Relaxed surfaces of NdFe4Co (P-6m2)

Miller indices refer to the conventional cell with roughly a = 5.1 Å, c = 4.0 Å. A slab's termination, or an adsorbate's site, needn't be the most stable one. Unless it was free, the lattice is the bulk crystal's, which may come from another functional.

A (10-10) slab (3 Co, 12 Fe and 3 Nd atoms, net moment 35.7 μB), relaxed in r2SCAN with the first 6 atoms held:
18
Lattice="3.9443 0 0 0 5.1786 0 0 0 27.4795" pbc="T T F"
Fe 0 2.589 12.245
Fe 1.972 1.293 12.993
Fe 1.972 3.885 12.993
Co 0 0 13.74
Fe 1.972 0 15.233
Nd 0 2.589 15.235
Fe 0 0 7.779
Fe 1.972 1.269 8.571
Fe 1.972 3.909 8.571
Co 0 2.589 9.148
Nd 0 0 10.73
Fe 1.972 2.589 10.726
Fe 0 0 16.747
Fe 1.972 1.259 17.514
Fe 1.972 3.919 17.514
Co 0 2.589 18.149
Fe 1.972 2.589 19.514
Nd 0 0 19.714

A (10-10) slab (3 Co, 12 Fe and 3 Nd atoms, net moment 36 μB), relaxed in r2SCAN with the first 6 atoms held:
18
Lattice="3.9443 0 0 0 5.1786 0 0 0 27.4813" pbc="T T F"
Fe 1.972 0 12.245
Nd 0 2.589 12.247
Fe 0 0 13.742
Fe 1.972 1.296 14.49
Fe 1.972 3.882 14.49
Co 0 2.589 15.236
Nd 0 0 7.803
Fe 1.972 2.589 7.933
Fe 0 2.589 9.331
Fe 1.972 1.261 9.992
Fe 1.972 3.917 9.992
Co 0 0 10.731
Fe 1.972 2.589 16.75
Nd 0 0 16.755
Fe 0 2.589 18.291
Fe 1.972 1.28 18.921
Fe 1.972 3.898 18.921
Co 0 0 19.564

A (11-20) slab (4 Co, 16 Fe and 4 Nd atoms, net moment 47.6 μB), relaxed in r2SCAN:
24
Lattice="3.9443 0 0 0 8.9697 0 0 0 25.8803" pbc="T T F"
Fe 1.972 2.164 7.919
Nd 0 4.516 8.959
Fe 0 1.464 9.135
Fe 1.972 8.948 9.096
Co 0 7.55 9.324
Fe 1.972 2.274 10.34
Fe 1.972 6.723 10.404
Co 0 3.017 11.6
Fe 1.972 4.483 11.606
Fe 0 5.952 11.641
Nd 0 8.963 11.692
Fe 1.972 2.248 12.905
Fe 1.972 6.733 12.975
Fe 0 1.468 14.24
Nd 0 4.478 14.189
Co 0 7.502 14.28
Fe 1.972 8.968 14.275
Fe 1.972 2.238 15.477
Fe 1.972 6.759 15.541
Co 0 3.066 16.557
Fe 0 5.949 16.745
Fe 1.972 4.463 16.784
Nd 0 0.032 16.921
Fe 1.972 6.648 17.962

A (11-21) slab (10 Co, 40 Fe and 10 Nd atoms, net moment 119.4 μB), relaxed in r2SCAN:
60
Lattice="8.9697 0 0 0 9.4365 0 0 0 26.3428" pbc="T T F"
Fe 4.435 1.656 7.91
Nd -0.001 9.387 8.749
Nd 4.481 4.669 8.755
Fe 5.941 0.075 8.942
Fe 2.279 2.424 8.9
Fe 6.671 2.399 8.912
Fe 1.446 4.775 8.901
Co 3.084 0.093 9.035
Co 7.569 4.764 9.038
Fe 2.322 7.147 8.981
Fe 6.692 7.117 8.982
Fe 0.009 3.089 9.923
Fe 4.499 7.81 9.95
Fe 1.47 1.412 10.975
Co 7.501 1.417 10.952
Fe 2.241 3.799 10.976
Fe 6.706 3.799 10.978
Co 3.021 6.123 10.991
Fe 5.934 6.13 11.024
Nd -0.001 6.162 11.037
Fe 2.226 8.515 11.016
Fe 6.75 8.501 11.006
Nd 4.486 1.454 11.056
Fe 4.47 4.479 12.075
Fe 8.964 9.199 12.067
Nd 8.961 2.845 13.146
Fe 2.239 0.492 13.178
Fe 6.724 0.473 13.165
Fe 5.985 2.846 13.167
Co 2.965 2.853 13.166
Fe 2.232 5.201 13.156
Fe 6.717 5.202 13.187
Co 7.45 7.549 13.177
Fe 1.5 7.556 13.176
Nd 4.476 7.557 13.197
Fe 4.479 1.203 14.276
Fe 8.954 5.923 14.268
Fe 2.265 1.901 15.337
Fe 6.71 1.888 15.327
Nd 4.484 4.24 15.306
Fe 1.449 4.272 15.318
Nd 0.001 8.949 15.287
Co 7.506 4.279 15.352
Fe 2.221 6.603 15.365
Fe 6.726 6.603 15.367
Co 3.016 8.986 15.39
Fe 5.955 8.99 15.368
Fe 0.014 2.593 16.393
Fe 4.493 7.313 16.42
Co 7.569 0.872 17.308
Co 3.084 5.638 17.304
Fe 1.457 0.891 17.401
Fe 2.207 3.285 17.361
Fe 6.807 3.255 17.362
Fe 5.931 5.627 17.442
Fe 2.186 8.003 17.431
Fe 6.763 7.979 17.443
Nd 4.484 1.015 17.594
Nd 8.966 5.733 17.588
Fe 8.92 8.746 18.433

A (10-11) slab (8 Co, 32 Fe and 8 Nd atoms, net moment 95.5 μB), relaxed in r2SCAN with the first 20 atoms held:
48
Lattice="6.5096 0 0 2.3899 9.5027 0 0 0 27.3672" pbc="T T F"
Co 2.39 3.858 11.709
Co 6.84 8.61 11.709
Nd 2.39 1.036 12.696
Fe 5.645 1.034 12.697
Fe 4.614 3.413 12.697
Fe 3.585 5.786 12.697
Nd 6.84 5.787 12.696
Fe 2.554 8.164 12.697
Fe 6.84 2.965 13.684
Fe 4.78 7.717 13.684
Fe 2.556 3.93 14.176
Fe 7.006 8.682 14.176
Co 0.33 0.143 14.671
Co 4.78 4.894 14.671
Fe 1.525 2.071 15.659
Nd 4.78 2.072 15.658
Fe 7.003 4.449 15.659
Nd 2.72 6.824 15.658
Fe 5.975 6.822 15.659
Fe 4.944 9.2 15.659
Fe 2.002 0.842 7.842
Fe 4.24 1.786 8.358
Fe 2.197 6.627 8.405
Co 6.558 2.638 8.885
Co 4.308 7.739 8.895
Nd 4.489 4.773 9.631
Fe 3.234 -0.001 9.725
Fe 2.218 2.372 9.699
Fe 7.687 4.726 9.721
Fe 6.636 7.121 9.736
Nd 8.853 9.488 9.789
Fe 4.432 1.956 10.726
Fe 2.343 6.636 10.726
Fe 6.653 2.921 11.2
Fe 4.602 7.608 11.204
Fe 2.726 4.006 16.676
Fe 7.15 8.739 16.656
Fe 0.501 0.223 17.095
Fe 4.959 4.976 17.163
Co 7.275 5.974 17.482
Co 2.708 1.178 17.633
Fe 5.018 0.759 18.544
Fe 3.884 3.067 18.533
Fe 2.899 5.532 18.53
Fe 8.496 7.903 18.536
Nd 7.03 3.21 18.611
Nd 5.154 7.727 18.632
Fe 0.799 0.35 19.387

A (21-30) slab (7 Co, 28 Fe and 7 Nd atoms, net moment 83.9 μB), relaxed in r2SCAN with the first 15 atoms held:
42
Lattice="3.9443 0 0 0 13.7014 0 0 0 26.822" pbc="T T F"
Fe 1.972 2.447 11.431
Fe 1.972 9.296 11.433
Co 0 7.829 11.715
Nd 0 4.893 12.28
Fe 1.972 11.745 12.282
Fe 0 1.957 12.845
Fe 1.972 0.488 13.128
Fe 1.972 7.341 13.126
Co 0 12.723 13.41
Fe 1.972 2.937 13.977
Nd 0 9.787 13.975
Fe 0 6.851 14.54
Fe 1.972 5.381 14.823
Fe 1.972 12.234 14.821
Co 0 3.915 15.105
Fe 0 0.992 7.801
Fe 1.972 6.302 8.217
Fe 1.972 13.242 8.157
Co 0 11.894 8.572
Nd 0 8.811 8.818
Fe 1.972 1.893 8.982
Fe 0 5.843 9.525
Fe 1.972 4.379 9.766
Fe 1.972 11.244 9.795
Co 0 2.978 9.909
Nd 0 0.024 10.616
Fe 1.972 6.893 10.569
Fe 0 10.728 11.159
Nd 0 0.951 15.635
Fe 1.972 7.782 15.682
Fe 0 11.713 16.217
Fe 1.972 3.433 16.514
Fe 1.972 10.3 16.508
Co 0 8.842 16.758
Fe 1.972 12.692 17.334
Nd 0 5.857 17.462
Fe 0 2.828 17.851
Fe 1.972 8.418 18.062
Fe 1.972 1.398 18.188
Co 0 13.688 18.262
Fe 1.972 3.729 18.942
Nd 0 10.824 18.947

A (20-21) slab (6 Co, 24 Fe and 6 Nd atoms, net moment 71.5 μB), relaxed in r2SCAN with the first 14 atoms held:
36
Lattice="5.1786 0 0 2.5893 9.0743 0 0 0 26.5666" pbc="T T F"
Fe 2.589 2.69 11.009
Nd 5.179 6.858 11.659
Co 5.179 1.951 12.309
Fe 1.293 4.035 12.634
Fe 3.885 4.035 12.634
Fe 2.589 8.573 12.632
Fe 2.589 6.119 12.958
Nd 2.589 1.212 13.608
Co 5.179 5.38 14.258
Fe 5.179 2.928 14.581
Fe 3.885 7.463 14.584
Fe 6.472 7.463 14.584
Fe 5.179 0.473 14.908
Nd 2.589 4.641 15.558
Nd 2.589 9.053 7.812
Co 2.589 4.15 8.617
Fe 2.589 1.651 8.826
Fe 3.873 6.241 8.778
Fe 6.484 6.241 8.778
Fe 5.179 8.283 9.121
Nd 5.179 3.452 9.653
Co 2.589 7.588 10.326
Fe 1.274 0.604 10.662
Fe 3.904 0.604 10.663
Fe 2.589 5.119 10.696
Co 5.178 8.806 16.196
Fe 1.286 1.835 16.509
Fe 3.892 1.835 16.509
Fe 5.178 6.359 16.532
Fe 5.178 3.89 16.923
Nd 2.589 8.093 17.557
Co 2.589 3.27 17.961
Fe 2.59 0.78 18.302
Fe 3.87 5.311 18.405
Fe 6.486 5.311 18.405
Fe 5.178 7.396 18.696

A (30-31) slab (8 Co, 32 Fe and 8 Nd atoms, net moment 95.8 μB), relaxed in r2SCAN with the first 18 atoms held:
48
Lattice="5.1786 0 0 2.5893 12.6542 0 0 0 26.0026" pbc="T T F"
Fe 2.589 9.221 11.253
Co 5.179 2.629 11.954
Fe 1.293 4.737 11.955
Fe 3.885 4.737 11.955
Fe 2.589 6.847 11.954
Nd 5.179 11.065 11.954
Fe 5.179 0.255 12.651
Nd 2.589 2.099 13.352
Co 5.179 6.317 13.352
Fe 3.885 8.426 13.352
Fe 6.472 8.426 13.352
Fe 2.589 10.535 13.352
Fe 5.179 3.943 14.049
Fe 5.179 1.569 14.75
Nd 2.589 5.787 14.75
Co 5.179 10.005 14.75
Fe 3.885 12.114 14.75
Fe 6.472 12.114 14.75
Fe 3.905 6.321 7.84
Fe 6.452 6.321 7.84
Fe 5.179 8.432 7.804
Nd 2.589 12.565 7.804
Co 2.589 4.23 8.02
Fe 2.589 1.789 8.551
Co 2.589 7.923 9.035
Nd 5.179 3.697 9.116
Fe 3.878 9.996 9.208
Fe 6.479 9.996 9.208
Fe 5.179 12.079 9.197
Fe 2.589 5.541 9.888
Fe 1.277 1.031 10.532
Fe 3.901 1.031 10.532
Co 2.589 11.58 10.52
Fe 2.589 3.142 10.576
Nd 5.179 7.405 10.562
Fe 5.179 7.643 15.46
Co 2.589 1.068 16.095
Fe 1.264 3.16 16.147
Fe 3.914 3.16 16.147
Fe 5.179 5.27 16.207
Nd 2.589 9.466 16.168
Fe 5.179 11.39 16.714
Co 2.589 4.79 17.338
Fe 5.179 9.022 17.444
Nd 5.179 0.49 17.527
Fe 3.875 6.886 17.478
Fe 6.482 6.886 17.478
Fe 2.589 2.347 18

A (21-31) slab (7 Co, 28 Fe and 7 Nd atoms, net moment 83.9 μB), relaxed in r2SCAN with the first 14 atoms held:
42
Lattice="6.5096 0 0 2.7199 9.036 0 0 0 25.904" pbc="T T F"
Fe 6.84 3.344 11.395
Fe 4.614 2.292 11.656
Co 2.39 1.24 11.915
Fe 2.556 3.653 12.434
Fe 3.915 8.173 12.432
Nd 7.17 8.172 12.434
Fe 2.72 6.068 12.953
Fe 7.003 5.016 13.214
Co 4.78 3.964 13.472
Fe 3.585 1.861 13.989
Nd 6.84 1.86 13.991
Fe 4.946 6.377 13.991
Fe 5.11 8.792 14.51
Fe 2.884 7.74 14.771
Nd 9.208 9.012 7.799
Fe 4.642 4.495 7.886
Fe 5.914 8.949 7.945
Fe 4.74 6.846 8.421
Fe 2.531 5.835 8.606
Co 6.701 4.884 8.971
Nd 2.431 2.754 9.226
Fe 7.001 7.224 9.313
Fe 5.608 2.707 9.361
Fe 4.473 0.579 9.894
Fe 4.914 8.614 10.095
Co 2.707 7.543 10.336
Fe 6.705 0.94 10.833
Nd 4.748 5.421 10.923
Fe 8.026 5.428 10.879
Co 7.151 6.697 15.037
Fe 4.59 0.072 15.533
Nd 2.761 4.588 15.554
Fe 5.968 4.607 15.55
Fe 4.817 2.412 16.153
Fe 2.543 1.444 16.266
Co 0.302 0.445 16.42
Fe 7.07 2.831 17.024
Fe 8.327 7.385 16.967
Nd 5.064 7.334 17.191
Fe 7.233 5.224 17.51
Fe 5.05 4.148 17.778
Co 2.754 3.124 17.909

A (21-32) slab (8 Co, 32 Fe and 8 Nd atoms, net moment 95.8 μB), relaxed in r2SCAN with the first 19 atoms held:
48
Lattice="6.5096 0 0 1.7299 10.947 0 0 0 25.3765" pbc="T T F"
Co 4.12 4.249 10.76
Fe 2.925 6.371 11.189
Nd 6.18 6.373 11.188
Fe 1.73 8.497 11.617
Fe 1.896 4.087 11.831
Fe 6.013 9.56 11.83
Co 3.79 10.622 12.045
Fe 0.865 1.797 12.475
Nd 4.12 1.799 12.474
Fe 6.18 3.923 12.902
Fe 3.954 4.985 13.115
Fe 8.076 10.46 13.117
Co 1.73 6.047 13.331
Nd 3.79 8.172 13.759
Fe 7.045 8.17 13.76
Fe 5.85 10.296 14.188
Fe 1.894 0.411 14.401
Fe 6.016 5.886 14.402
Co 6.18 1.473 14.616
Fe 4.357 0.025 7.952
Fe 2.297 1.363 8.098
Fe 6.374 6.888 8.121
Co 6.52 2.359 8.387
Nd 2.068 4.656 8.546
Fe 5.394 4.579 8.719
Fe 4.184 6.701 9.111
Fe 4.325 2.225 9.214
Fe 1.879 7.705 9.306
Co 6.092 8.794 9.457
Nd 1.736 10.918 9.914
Fe 4.962 10.942 9.964
Fe 2.09 2.173 10.32
Fe 6.376 3.197 10.541
Fe 3.96 8.641 10.58
Nd 1.717 3.616 15.023
Fe 4.992 3.646 15.056
Fe 3.771 5.772 15.444
Fe 3.918 1.3 15.679
Fe 1.531 6.837 15.715
Co 5.755 7.846 15.76
Fe 4.58 9.99 16.273
Nd 7.875 9.892 16.449
Fe 1.7 1.195 16.702
Fe 5.926 2.22 16.835
Fe 3.637 7.722 16.897
Co 3.711 3.337 16.96
Fe 2.748 5.482 17.492
Nd 5.943 5.464 17.503
